Relaxed structures from a DFT study of F on O's site in amorphous In-Ga oxide (In:Ga = 1:2)

They can include metastable forms and reference structures, such as a clean host or a free molecule. Learned potentials proposed many of the starting structures, and made any amorphous part.

A periodic cell (FGa48In24O107, charge +1), relaxed in r2SCAN:
180
Lattice="13.0232 0 0 0 13.0232 0 0 0 13.0232" pbc="T T T"
In 12.75 0.407 0.008
In 10.184 5.245 0.014
O 2.309 10.43 0.066
O 0.484 7.176 0.165
Ga 9.271 8.159 0.486
O 9.587 10.021 0.5
Ga 11.316 10.631 0.457
O 9.321 3.385 0.563
O 8.451 6.393 0.606
O 2.952 1.089 0.694
O 0.51 2.24 0.667
O 12.02 4.393 0.716
Ga 2.705 12.233 0.694
Ga 7.494 3.441 0.977
O 8.977 12.488 1.031
In 2.226 8.405 1.108
In 3.528 4.791 1.17
Ga 0.472 5.656 1.239
O 11.107 1.324 1.296
O 6.743 1.779 1.332
O 6.885 9.512 1.468
In 5.101 10.639 1.456
O 0.965 12.653 1.571
In 5.865 7.576 1.665
Ga 8.163 10.885 1.71
Ga 11.992 2.929 2.011
O 5.195 5.605 2.047
O 6.57 12.159 1.974
Ga 1.704 1.631 2.099
O 2.164 6.237 2.076
O 4.192 8.779 2.092
O 11.626 11.035 2.201
O 3.53 11.686 2.252
O 9.435 8.335 2.418
O 2.732 3.466 2.654
O 7.704 4.103 2.716
In 10.13 12.969 2.705
Ga 6.769 0.758 2.948
O 1.686 9.324 2.859
O 12.862 5.229 2.991
In 0.623 11.145 3.042
O 10.021 5.668 3.079
O 0.24 2.237 3.154
O 6.967 6.919 3.318
O 2.745 1.016 3.511
O 10.758 2.949 3.497
Ga 6.241 5.024 3.463
Ga 8.797 7.007 3.454
In 10.671 9.591 3.55
O 8.946 11.036 3.473
O 8.453 0.899 3.711
Ga 9.308 4.023 3.685
Ga 3.909 2.387 3.779
In 1.719 5.072 3.908
O 5.271 0.871 4.04
Ga 11.598 6.159 3.952
O 11.94 7.933 3.962
Ga 3.326 9.21 3.995
Ga 3.519 12.393 3.982
O 5.239 3.604 4.108
O 11.298 0.045 4.438
O 4.457 10.698 4.435
O 1.832 11.786 4.546
O 12.427 10.348 4.624
In 12.231 2.014 4.934
O 4.447 7.929 4.937
Ga 0.252 8.608 5.188
O 3.153 5.326 5.314
O 8.694 7.214 5.294
O 8.807 4.351 5.404
O 6.295 5.418 5.431
O 0.87 6.663 5.421
In 6.459 7.541 5.369
O 2.063 8.991 5.411
O 0.554 3.921 5.559
O 10.098 9.934 5.644
In 8.2 11.015 5.603
In 9.074 1.238 5.689
O 3.527 2.585 5.692
Ga 11.352 11.615 5.677
Ga 4.641 4.432 5.774
O 11.207 5.683 5.753
O 6.888 9.449 6.083
O 0.757 1.345 6.172
In 5.34 1.321 6.223
O 7.334 2.137 6.219
Ga 4.918 11.115 6.159
O 6.436 12.241 6.245
O 3.76 12.638 6.175
In 2.938 7.219 6.283
Ga 1.821 2.792 6.398
Ga 12.911 5.448 6.428
In 1.641 12.541 6.437
O 10.761 2.142 6.471
Ga 9.435 5.948 6.483
O 9.638 12.378 6.486
Ga 7.309 3.972 6.57
O 12.396 8.472 6.935
O 12.748 11.713 6.859
Ga 10.602 8.905 7.107
O 5.467 3.624 7.228
O 4.205 6.025 7.606
F 6.566 7.431 7.747
O 4.876 10.028 7.727
O 8.421 4.941 7.803
O 9.722 7.436 7.807
Ga 6.734 9.527 7.979
O 7.871 11.023 7.975
O 2.094 3.32 8.104
O 2.296 8.299 8.074
O 5.533 0.879 8.219
O 0.155 5.726 8.195
Ga 11.03 1.879 8.258
O 10.551 10.325 8.302
Ga 6.701 12.461 8.316
In 0.357 7.798 8.625
Ga 9.506 11.946 8.59
Ga 12.648 12.101 8.626
O 1.276 12.942 8.651
O 11.12 0.097 8.817
In 3.896 4.163 8.797
O 8.249 0.339 8.937
O 12.313 3.07 8.885
Ga 5.342 6.585 8.927
Ga 3.564 9.302 8.877
Ga 0.829 4.224 9.229
O 9.767 2.668 9.429
Ga 8.567 4.552 9.641
O 7.336 9.07 9.644
O 12.83 10.621 9.734
In 9.019 7.771 9.832
O 4.613 8.029 9.785
O 2.331 5.124 9.933
O 5.692 11.961 9.89
Ga 5.094 0.899 9.98
O 7.311 3.289 10.042
O 5.266 5.238 10.113
Ga 11.086 10.122 10.105
Ga 8.174 1.656 10.235
O 4.469 2.699 10.227
O 3.027 10.425 10.229
Ga 1.712 0.584 10.273
O 7.791 6.171 10.309
Ga 11.268 3.596 10.372
O 10.985 8.31 10.368
O 9.678 11.239 10.478
O 0.617 7.886 10.659
O 3.496 0.283 10.756
O 12.863 4.638 10.904
O 10.014 4.865 10.884
O 1.457 2.313 10.981
Ga 4.438 11.338 11.097
Ga 5.797 3.755 11.192
O 6.409 1.279 11.285
Ga 7.208 9.817 11.382
In 1.171 10.442 11.351
In 1.722 6.236 11.498
Ga 4.643 8.073 11.63
O 0.988 12.561 11.613
O 9.033 0.963 11.776
O 11.629 2.365 11.777
O 5.368 9.755 11.816
Ga 12.185 7.91 11.929
O 8.259 8.355 11.891
In 3.286 2.197 12.025
Ga 7.35 6.262 12.128
Ga 9.34 12.122 12.12
Ga 0.332 3.388 12.234
O 7.566 11.442 12.162
O 3.096 7.541 12.403
O 12.429 9.697 12.386
O 6.991 4.408 12.511
O 11.216 12.17 12.477
O 5.804 7.087 12.635
O 4.454 3.724 12.671
Ga 10.149 1.94 12.834
O 4.622 12.043 12.837
In 6.543 0.116 12.99
O 1.63 4.655 12.999
O 10.829 7.231 12.957

A periodic cell (FGa48In24O107, charge +1), relaxed in HSE06:
180
Lattice="13.0232 0 0 0 13.0232 0 0 0 13.0232" pbc="T T T"
In 12.752 0.401 0.033
O 2.309 10.457 0.051
O 0.502 7.188 0.169
O 9.322 3.391 0.535
Ga 9.298 8.142 0.48
O 9.601 10.002 0.499
Ga 11.328 10.609 0.458
O 8.49 6.378 0.591
O 2.934 1.083 0.684
O 0.504 2.234 0.67
O 12.02 4.395 0.732
Ga 2.708 12.232 0.717
Ga 7.507 3.444 0.973
O 8.998 12.459 1.048
In 2.229 8.421 1.086
In 3.528 4.782 1.182
Ga 0.478 5.666 1.237
O 11.098 1.324 1.305
O 6.768 1.773 1.319
O 6.875 9.524 1.486
In 5.116 10.661 1.486
O 0.964 12.638 1.58
In 5.849 7.586 1.668
Ga 8.178 10.868 1.719
Ga 11.985 2.927 2.01
O 5.188 5.619 2.045
O 6.585 12.172 1.972
Ga 1.708 1.643 2.103
O 2.173 6.222 2.073
O 4.195 8.794 2.078
O 11.642 10.983 2.202
O 3.549 11.7 2.262
O 9.445 8.331 2.421
O 2.732 3.457 2.653
O 7.705 4.104 2.715
In 10.118 12.969 2.715
O 1.708 9.347 2.825
Ga 6.777 0.767 2.943
O 12.871 5.263 2.995
O 10.014 5.674 3.108
In 0.609 11.129 3.05
O 0.233 2.238 3.15
O 6.964 6.931 3.308
O 2.763 1.019 3.5
O 10.758 2.961 3.499
Ga 6.239 5.032 3.453
Ga 8.792 7.013 3.456
O 8.946 11.023 3.485
In 10.672 9.584 3.559
O 8.457 0.9 3.719
Ga 9.306 4.031 3.696
Ga 3.917 2.388 3.785
In 1.717 5.073 3.9
O 5.295 0.903 4.048
Ga 11.594 6.16 3.962
O 11.927 7.932 3.992
Ga 3.321 9.211 3.983
Ga 3.487 12.387 3.996
O 5.227 3.625 4.099
O 11.311 0.026 4.417
O 4.431 10.703 4.449
O 1.801 11.8 4.546
O 12.421 10.339 4.634
In 12.225 1.992 4.919
O 4.451 7.946 4.94
Ga 0.235 8.6 5.212
O 3.161 5.343 5.277
O 8.679 7.202 5.294
O 8.798 4.35 5.411
O 6.289 5.431 5.42
O 0.865 6.659 5.447
In 6.457 7.546 5.36
O 2.049 8.969 5.379
O 0.569 3.921 5.548
In 8.202 10.999 5.613
In 9.052 1.235 5.697
O 3.532 2.59 5.693
O 10.102 9.931 5.653
Ga 11.345 11.611 5.673
Ga 4.638 4.446 5.763
O 11.204 5.677 5.761
O 6.912 9.431 6.098
In 5.343 1.324 6.22
O 0.759 1.356 6.154
O 7.327 2.142 6.229
Ga 4.899 11.13 6.167
O 3.738 12.644 6.162
In 2.934 7.221 6.257
O 6.426 12.228 6.252
Ga 1.824 2.797 6.394
Ga 12.909 5.427 6.422
In 1.623 12.556 6.433
O 10.756 2.113 6.452
Ga 9.428 5.949 6.487
O 9.62 12.376 6.458
Ga 7.304 3.979 6.575
O 12.741 11.73 6.855
O 12.4 8.474 6.963
Ga 10.606 8.908 7.121
O 5.463 3.646 7.219
O 4.152 6.012 7.597
O 4.875 10.036 7.728
O 8.425 4.932 7.81
F 6.522 7.43 7.759
O 9.719 7.442 7.811
Ga 6.734 9.534 7.984
O 7.866 11.032 7.98
O 2.097 3.314 8.103
O 2.305 8.315 8.052
O 5.515 0.876 8.209
Ga 11.021 1.88 8.244
O 0.159 5.698 8.185
O 10.548 10.336 8.3
Ga 6.695 12.467 8.314
In 0.395 7.749 8.603
Ga 9.499 11.952 8.601
Ga 12.642 12.108 8.622
O 1.266 12.953 8.649
O 11.111 0.098 8.79
In 3.892 4.149 8.8
O 8.239 0.342 8.937
O 12.315 3.049 8.879
Ga 5.277 6.591 8.903
Ga 3.557 9.319 8.879
Ga 0.833 4.213 9.233
O 9.769 2.656 9.426
Ga 8.578 4.543 9.65
O 7.354 9.077 9.643
O 12.823 10.646 9.748
In 9.014 7.768 9.833
O 4.588 8.031 9.785
O 2.333 5.12 9.935
O 5.671 11.967 9.876
Ga 5.096 0.896 9.978
O 7.33 3.287 10.087
O 5.277 5.238 10.079
Ga 11.084 10.13 10.096
Ga 8.172 1.644 10.249
O 4.49 2.702 10.234
O 3.021 10.437 10.233
Ga 1.711 0.603 10.266
O 7.835 6.16 10.34
Ga 11.28 3.567 10.369
O 10.95 8.338 10.394
O 9.698 11.263 10.479
O 0.581 7.806 10.631
O 3.492 0.3 10.758
O 12.869 4.606 10.898
O 10.039 4.839 10.877
O 1.479 2.323 10.987
Ga 4.445 11.334 11.103
Ga 5.793 3.782 11.193
O 6.419 1.243 11.277
Ga 7.219 9.81 11.39
In 1.163 10.507 11.355
In 1.729 6.227 11.502
Ga 4.648 8.076 11.63
O 0.957 12.598 11.597
O 9.043 0.955 11.786
O 11.635 2.357 11.786
O 5.378 9.753 11.786
Ga 12.194 7.914 11.916
O 8.255 8.349 11.902
In 3.298 2.186 12.025
Ga 7.36 6.269 12.143
Ga 9.354 12.118 12.13
Ga 0.343 3.38 12.237
O 7.582 11.437 12.164
O 3.093 7.555 12.388
O 12.457 9.694 12.383
O 6.96 4.423 12.534
O 11.226 12.162 12.508
O 5.815 7.106 12.641
O 4.426 3.733 12.665
Ga 10.156 1.939 12.835
O 4.64 12.033 12.843
O 10.852 7.218 12.947
In 6.551 0.103 12.987
O 1.622 4.662 12.999
In 10.206 5.236 13.004

A periodic cell (FGa48In24O107, charge -1), relaxed in r2SCAN:
180
Lattice="13.0232 0 0 0 13.0232 0 0 0 13.0232" pbc="T T T"
In 12.743 0.402 0.049
In 10.184 5.25 0.005
O 2.313 10.403 0.127
O 0.473 7.166 0.165
O 9.318 3.388 0.528
Ga 9.293 8.152 0.5
O 9.586 10.015 0.498
Ga 11.316 10.622 0.475
O 8.454 6.392 0.636
O 2.959 1.092 0.688
O 0.502 2.248 0.689
O 12.015 4.38 0.688
Ga 2.675 12.231 0.701
Ga 7.492 3.474 0.931
O 8.995 12.48 1.032
In 3.516 4.849 1.146
In 2.209 8.401 1.135
Ga 0.462 5.651 1.229
O 11.106 1.329 1.295
O 6.771 1.796 1.262
O 6.864 9.537 1.478
In 5.079 10.668 1.49
In 5.857 7.604 1.629
O 0.954 12.659 1.607
Ga 8.159 10.891 1.712
O 6.584 12.182 1.949
Ga 12.007 2.945 2.029
O 5.207 5.635 2.004
Ga 1.727 1.652 2.092
O 2.131 6.229 2.093
O 4.188 8.796 2.105
O 11.592 11.047 2.225
O 3.524 11.72 2.282
O 9.437 8.332 2.427
O 2.76 3.453 2.595
O 7.72 4.117 2.679
In 10.149 12.954 2.709
Ga 6.82 0.802 2.886
O 1.681 9.322 2.895
O 12.835 5.153 2.965
O 10.05 5.627 3.064
In 0.596 11.139 3.063
O 0.267 2.255 3.17
O 6.978 6.934 3.29
Ga 6.255 5.054 3.421
Ga 8.815 6.962 3.419
O 2.766 1.04 3.489
O 10.772 2.918 3.502
O 8.919 11.036 3.487
In 10.643 9.581 3.593
O 8.491 0.944 3.677
Ga 3.969 2.372 3.721
Ga 9.315 3.989 3.669
In 1.689 4.946 3.886
O 5.357 0.953 3.966
O 5.28 3.614 4.029
Ga 11.62 6.112 3.972
O 11.913 7.896 3.957
Ga 3.333 9.233 4.016
Ga 3.441 12.4 4.041
O 11.317 0.012 4.442
O 12.418 10.312 4.636
O 4.359 10.71 4.562
O 1.75 11.809 4.567
O 4.494 7.945 4.91
In 12.295 1.932 4.953
O 3.261 5.35 5.096
Ga 0.22 8.565 5.183
O 0.851 6.56 5.323
O 8.747 7.111 5.255
O 8.828 4.268 5.399
O 6.316 5.406 5.398
In 6.494 7.517 5.371
O 2.045 8.881 5.42
O 3.565 2.66 5.645
O 0.606 3.853 5.59
In 8.137 11.018 5.645
In 9.08 1.284 5.668
Ga 4.65 4.375 5.698
O 10.114 9.945 5.681
Ga 11.32 11.59 5.702
O 11.241 5.607 5.767
O 3.744 12.892 5.953
In 2.948 7.132 6.126
O 0.824 1.236 6.168
In 5.37 1.246 6.157
O 7.318 2.133 6.231
O 7.175 9.27 6.151
O 6.291 12.139 6.329
Ga 1.869 2.681 6.412
Ga 12.954 5.404 6.448
Ga 4.509 11.143 6.391
O 10.793 2.129 6.456
Ga 9.481 5.912 6.487
O 9.575 12.403 6.456
Ga 7.308 3.984 6.566
In 1.656 12.37 6.565
O 12.476 8.422 6.939
O 12.66 11.721 6.921
Ga 10.699 8.886 7.13
O 5.477 3.716 7.228
O 2.857 10.886 7.395
O 4.003 6.051 7.589
O 8.464 4.914 7.795
F 6.494 7.32 7.781
O 9.769 7.417 7.796
O 5.036 9.856 7.757
Ga 6.815 9.469 7.979
O 7.873 11.026 8.008
O 2.122 3.28 8.106
O 5.482 0.903 8.195
O 0.296 5.747 8.176
Ga 11.006 1.907 8.253
O 10.533 10.314 8.309
Ga 6.637 12.438 8.283
In 0.944 7.86 8.474
Ga 9.456 11.963 8.596
O 1.124 0.085 8.743
Ga 3.351 9.61 8.664
Ga 12.581 12.169 8.675
O 11.027 0.135 8.823
In 3.918 4.145 8.767
O 8.184 0.356 8.919
O 12.303 3.101 8.857
Ga 5.106 6.71 8.89
Ga 0.863 4.232 9.213
O 9.751 2.693 9.43
Ga 8.592 4.533 9.646
O 4.298 8.088 9.739
O 7.372 9.015 9.664
In 9.048 7.736 9.805
O 12.763 10.762 9.862
O 5.641 11.973 9.864
Ga 5.083 0.917 9.96
O 2.368 5.094 9.963
O 5.268 5.312 10.028
O 7.303 3.306 10.063
Ga 11.054 10.146 10.096
Ga 8.13 1.647 10.237
O 4.506 2.739 10.236
O 7.864 6.148 10.339
O 2.987 10.45 10.31
Ga 1.695 0.578 10.357
Ga 11.296 3.599 10.371
O 10.895 8.387 10.503
O 9.646 11.271 10.47
O 0.59 7.897 10.624
O 3.499 0.338 10.77
O 12.886 4.627 10.892
O 10.052 4.859 10.891
O 1.465 2.321 11.033
Ga 4.433 11.322 11.095
Ga 5.783 3.872 11.164
O 6.418 1.238 11.256
Ga 7.208 9.785 11.389
In 1.163 10.421 11.4
In 1.687 6.26 11.476
Ga 4.563 8.099 11.566
O 9.038 0.963 11.767
O 11.643 2.344 11.763
O 5.368 9.745 11.774
O 1.09 12.553 11.763
Ga 12.184 7.921 11.915
O 8.225 8.319 11.943
In 3.317 2.222 12.031
Ga 7.365 6.349 12.127
Ga 9.338 12.123 12.12
Ga 0.345 3.387 12.241
O 7.565 11.419 12.167
O 6.982 4.474 12.497
O 3.091 7.5 12.451
O 12.492 9.665 12.509
O 11.225 12.152 12.475
O 5.77 7.124 12.582
O 4.455 3.781 12.654
Ga 10.158 1.942 12.821
O 4.613 12.028 12.838
In 6.525 0.097 12.962
O 1.625 4.664 12.993
O 10.845 7.224 12.984

A periodic cell (FGa48In24O107, charge -1), relaxed in HSE06:
180
Lattice="13.0232 0 0 0 13.0232 0 0 0 13.0232" pbc="T T T"
In 12.745 0.405 0.075
O 2.298 10.44 0.118
O 0.491 7.195 0.192
O 9.319 3.396 0.497
Ga 9.318 8.134 0.493
O 9.6 9.995 0.497
Ga 11.327 10.604 0.47
O 8.494 6.374 0.613
O 2.937 1.089 0.676
O 0.496 2.25 0.695
O 12.014 4.386 0.704
Ga 2.682 12.236 0.735
Ga 7.506 3.478 0.926
O 9.019 12.451 1.048
In 2.209 8.421 1.115
O 6.799 1.79 1.247
In 3.515 4.832 1.167
Ga 0.469 5.668 1.236
O 11.097 1.332 1.302
O 6.861 9.545 1.49
In 5.099 10.682 1.495
In 5.841 7.613 1.635
O 0.952 12.642 1.612
Ga 8.176 10.873 1.721
O 6.6 12.191 1.937
Ga 11.997 2.946 2.033
O 5.198 5.649 2.004
Ga 1.73 1.67 2.097
O 2.144 6.211 2.1
O 4.191 8.813 2.084
O 11.611 10.994 2.221
O 3.554 11.726 2.289
O 9.452 8.325 2.426
O 2.752 3.444 2.605
O 7.722 4.118 2.678
In 10.144 12.952 2.717
Ga 6.833 0.806 2.873
O 1.703 9.341 2.87
O 12.842 5.178 2.971
O 10.044 5.637 3.099
In 0.585 11.125 3.071
O 0.255 2.249 3.168
O 6.979 6.946 3.278
Ga 6.256 5.062 3.408
Ga 8.813 6.972 3.426
O 2.787 1.032 3.468
O 10.769 2.929 3.503
O 8.923 11.018 3.495
In 10.65 9.572 3.597
O 8.496 0.935 3.682
Ga 3.977 2.364 3.731
Ga 9.315 4 3.681
In 1.686 4.955 3.887
O 5.387 0.978 3.966
O 5.261 3.633 4.008
Ga 11.621 6.112 3.987
O 11.905 7.894 3.986
Ga 3.327 9.227 4.007
Ga 3.42 12.387 4.046
O 11.336 13.015 4.417
O 12.416 10.302 4.644
O 4.336 10.7 4.571
O 1.73 11.819 4.562
In 12.298 1.907 4.947
O 4.49 7.936 4.896
O 3.244 5.33 5.115
Ga 0.209 8.558 5.21
O 0.846 6.552 5.336
O 8.726 7.107 5.261
O 8.817 4.271 5.408
O 6.308 5.415 5.375
In 6.487 7.52 5.36
O 2.038 8.855 5.4
O 3.582 2.646 5.649
O 0.614 3.848 5.585
In 9.055 1.282 5.673
Ga 4.653 4.367 5.682
O 10.118 9.94 5.685
In 8.143 10.999 5.658
Ga 11.313 11.588 5.694
O 11.239 5.605 5.779
O 3.744 12.883 5.939
In 5.378 1.212 6.146
In 2.948 7.124 6.107
O 0.841 1.24 6.152
O 7.305 2.141 6.231
O 7.159 9.268 6.159
O 6.285 12.125 6.339
O 10.787 2.094 6.438
Ga 1.878 2.687 6.41
Ga 12.954 5.387 6.447
Ga 4.498 11.136 6.394
O 9.558 12.401 6.42
Ga 9.475 5.915 6.49
Ga 7.299 3.992 6.572
In 1.649 12.369 6.558
O 12.654 11.739 6.909
O 12.475 8.422 6.96
Ga 10.7 8.889 7.14
O 5.475 3.768 7.231
O 2.846 10.89 7.39
O 3.951 6.073 7.609
O 8.466 4.91 7.8
F 6.461 7.326 7.792
O 9.764 7.424 7.798
O 5.023 9.866 7.768
Ga 6.801 9.477 7.987
O 7.871 11.03 8.008
O 2.128 3.284 8.105
O 5.487 0.911 8.188
Ga 11 1.904 8.24
O 0.304 5.733 8.169
O 10.532 10.322 8.31
Ga 6.635 12.441 8.286
In 0.943 7.835 8.485
Ga 9.453 11.959 8.616
O 1.116 0.09 8.737
Ga 3.33 9.621 8.669
Ga 12.578 12.169 8.664
O 11.023 0.129 8.797
O 12.302 3.084 8.848
In 3.914 4.152 8.771
O 8.182 0.35 8.927
Ga 5.069 6.72 8.889
Ga 0.864 4.233 9.218
O 9.752 2.678 9.424
Ga 8.597 4.529 9.651
O 7.395 9.029 9.663
In 9.047 7.736 9.802
O 4.295 8.101 9.752
O 12.768 10.761 9.847
O 5.617 11.983 9.85
Ga 5.079 0.922 9.953
O 2.368 5.087 9.974
O 5.268 5.32 10.017
O 7.32 3.307 10.103
Ga 11.063 10.145 10.093
Ga 8.13 1.639 10.247
O 4.52 2.748 10.238
Ga 1.686 0.613 10.34
O 2.978 10.465 10.318
Ga 11.304 3.574 10.364
O 7.893 6.146 10.359
O 10.878 8.396 10.502
O 9.675 11.285 10.478
O 0.554 7.795 10.605
O 3.488 0.363 10.764
O 12.884 4.601 10.887
O 10.067 4.839 10.876
O 1.478 2.34 11.04
Ga 4.439 11.319 11.097
O 6.421 1.212 11.246
Ga 5.775 3.891 11.167
Ga 7.22 9.778 11.399
In 1.155 10.505 11.402
In 1.704 6.251 11.488
Ga 4.57 8.107 11.572
O 1.037 12.601 11.727
O 9.041 0.955 11.778
O 11.643 2.343 11.771
O 5.379 9.75 11.76
Ga 12.197 7.918 11.899
In 3.321 2.214 12.028
O 8.226 8.315 11.952
Ga 7.37 6.353 12.137
Ga 9.353 12.12 12.132
Ga 0.347 3.389 12.247
O 7.583 11.418 12.163
O 3.086 7.524 12.442
O 6.95 4.487 12.516
O 12.494 9.673 12.461
O 11.234 12.153 12.509
O 5.782 7.145 12.592
O 4.426 3.783 12.655
Ga 10.162 1.941 12.822
O 4.63 12.026 12.837
In 6.535 0.088 12.952
O 1.614 4.679 12.998
In 10.206 5.241 12.99
O 10.867 7.212 12.963

A periodic cell (Ga48In24O108), relaxed in r2SCAN:
180
Lattice="13.0232 0 0 0 13.0232 0 0 0 13.0232" pbc="T T T"
In 12.77 0.461 0.07
O 2.148 10.506 0.152
O 0.484 7.377 0.352
Ga 11.379 10.567 0.42
O 9.279 3.397 0.51
Ga 9.274 8.162 0.52
O 9.632 10.021 0.524
O 8.412 6.411 0.574
O 2.984 1.121 0.658
O 0.554 2.307 0.668
O 12.014 4.439 0.671
Ga 2.743 12.263 0.763
Ga 7.432 3.495 0.872
In 3.545 4.863 1.147
O 9.07 12.558 1.06
Ga 0.486 5.753 1.246
In 2.312 8.445 1.155
O 11.149 1.38 1.32
O 6.706 1.827 1.25
In 5.985 7.584 1.521
O 6.989 9.548 1.497
In 5.176 10.651 1.631
O 4.32 8.762 1.679
Ga 8.248 10.933 1.689
O 0.994 12.727 1.651
O 5.288 5.619 1.921
Ga 12.041 3.01 2.025
O 6.655 12.204 1.965
Ga 1.762 1.657 2.076
O 2.164 6.179 2.109
O 11.932 10.551 2.1
O 3.579 11.728 2.316
O 9.468 8.277 2.445
O 2.839 3.399 2.541
O 7.707 4.164 2.592
In 10.104 0.099 2.785
Ga 6.799 0.84 2.871
O 12.821 5.193 2.961
O 1.841 9.32 2.973
O 9.993 5.611 3.116
In 0.661 11.132 3.092
O 0.365 2.421 3.158
O 6.951 6.98 3.328
Ga 6.265 5.07 3.394
O 9.105 11.116 3.4
O 2.73 1.015 3.532
O 10.8 2.897 3.469
Ga 8.785 6.976 3.499
In 10.706 9.557 3.55
O 8.454 1.13 3.643
Ga 9.286 3.92 3.562
Ga 4.001 2.33 3.699
In 1.655 4.769 3.845
O 5.32 0.888 3.957
O 5.342 3.561 3.984
Ga 11.57 6.051 4.008
O 11.828 7.831 4.138
Ga 3.57 12.444 4.052
O 11.701 12.922 4.13
Ga 3.103 9.502 4.388
O 4.529 10.742 4.538
O 2 11.486 4.608
O 12.447 10.268 4.663
In 12.4 1.828 4.896
O 3.292 5.296 4.941
O 4.354 8.084 4.99
O 8.784 3.876 5.307
O 8.729 7.052 5.34
Ga 0.109 8.508 5.329
O 6.328 5.398 5.353
O 0.812 6.428 5.428
In 6.378 7.572 5.436
In 9.051 1.606 5.644
O 3.624 2.619 5.625
O 0.662 3.699 5.582
Ga 4.663 4.342 5.621
In 8.203 11.178 5.567
Ga 11.359 11.674 5.57
O 1.876 8.824 5.667
O 10.108 9.997 5.668
O 11.202 5.466 5.782
O 7.124 9.451 5.927
In 2.86 7.018 6.012
O 9.684 12.606 5.978
O 3.778 12.867 6.001
O 0.95 1.06 6.051
In 5.398 1.251 6.219
O 6.418 12.276 6.248
Ga 4.752 11.228 6.328
O 10.941 2.065 6.428
Ga 1.938 2.514 6.407
Ga 12.929 5.173 6.43
O 7.275 2.128 6.479
Ga 7.278 4.01 6.536
Ga 9.55 5.982 6.57
In 1.75 12.193 6.586
O 12.681 11.697 6.843
O 12.36 8.371 7.079
Ga 10.622 9.027 7.121
O 5.44 3.803 7.215
O 3.049 10.637 7.294
O 3.865 6.123 7.577
O 6.463 7.566 7.629
O 8.517 4.908 7.716
Ga 6.971 9.4 7.828
O 9.977 7.375 7.882
O 8.053 11.049 7.866
O 5.425 10.454 7.978
O 2.147 3.151 8.084
O 5.423 0.731 8.224
Ga 11.014 1.755 8.22
O 12.971 5.376 8.221
Ga 6.63 12.294 8.336
O 10.572 10.273 8.461
Ga 12.596 12.081 8.605
In 3.891 4.225 8.697
Ga 5.181 6.82 8.689
O 1.19 12.986 8.678
In 12.345 7.236 8.846
Ga 3.796 9.907 8.78
O 11.009 13.012 8.811
Ga 9.451 11.835 8.868
O 12.371 2.758 8.97
O 8.168 0.22 9.077
Ga 0.868 3.914 9.316
O 9.755 2.605 9.358
Ga 8.602 4.538 9.582
O 4.289 8.228 9.576
O 7.485 9.202 9.626
O 12.896 10.652 9.733
In 8.992 7.815 9.829
O 2.304 4.991 9.869
O 5.235 5.447 9.935
Ga 5.121 0.965 9.989
O 7.303 3.322 9.955
O 5.771 12.082 10.1
Ga 8.12 1.652 10.239
O 4.519 2.796 10.155
Ga 1.7 0.664 10.251
Ga 11.264 3.445 10.349
O 7.892 6.157 10.281
O 11.003 8.176 10.284
Ga 11.229 10.058 10.273
O 3.071 10.595 10.334
O 0.443 7.537 10.585
O 9.744 11.123 10.648
O 3.49 0.428 10.779
O 12.797 4.558 10.845
O 10.048 4.779 10.824
O 1.45 2.42 10.922
Ga 5.762 3.943 11.045
Ga 4.51 11.382 11.21
O 6.415 1.383 11.32
In 1.835 6.206 11.376
Ga 7.263 9.859 11.382
In 1.197 10.615 11.351
Ga 4.575 8.146 11.462
O 0.979 12.688 11.628
O 5.424 9.758 11.698
O 9.059 0.958 11.765
O 11.626 2.313 11.821
O 8.279 8.369 11.905
In 3.298 2.276 11.984
Ga 12.27 7.827 12.012
Ga 7.346 6.329 12.05
O 12.266 9.697 12.072
Ga 9.394 12.144 12.201
Ga 0.277 3.465 12.27
O 3.017 7.65 12.261
O 7.617 11.449 12.252
O 6.962 4.468 12.404
O 4.369 3.907 12.535
O 5.763 7.125 12.451
O 11.282 12.168 12.561
Ga 10.137 1.93 12.87
O 1.574 4.776 12.946
O 10.814 7.21 12.923
O 4.634 12.026 12.934
In 6.529 0.126 12.951
In 10.151 5.232 12.956
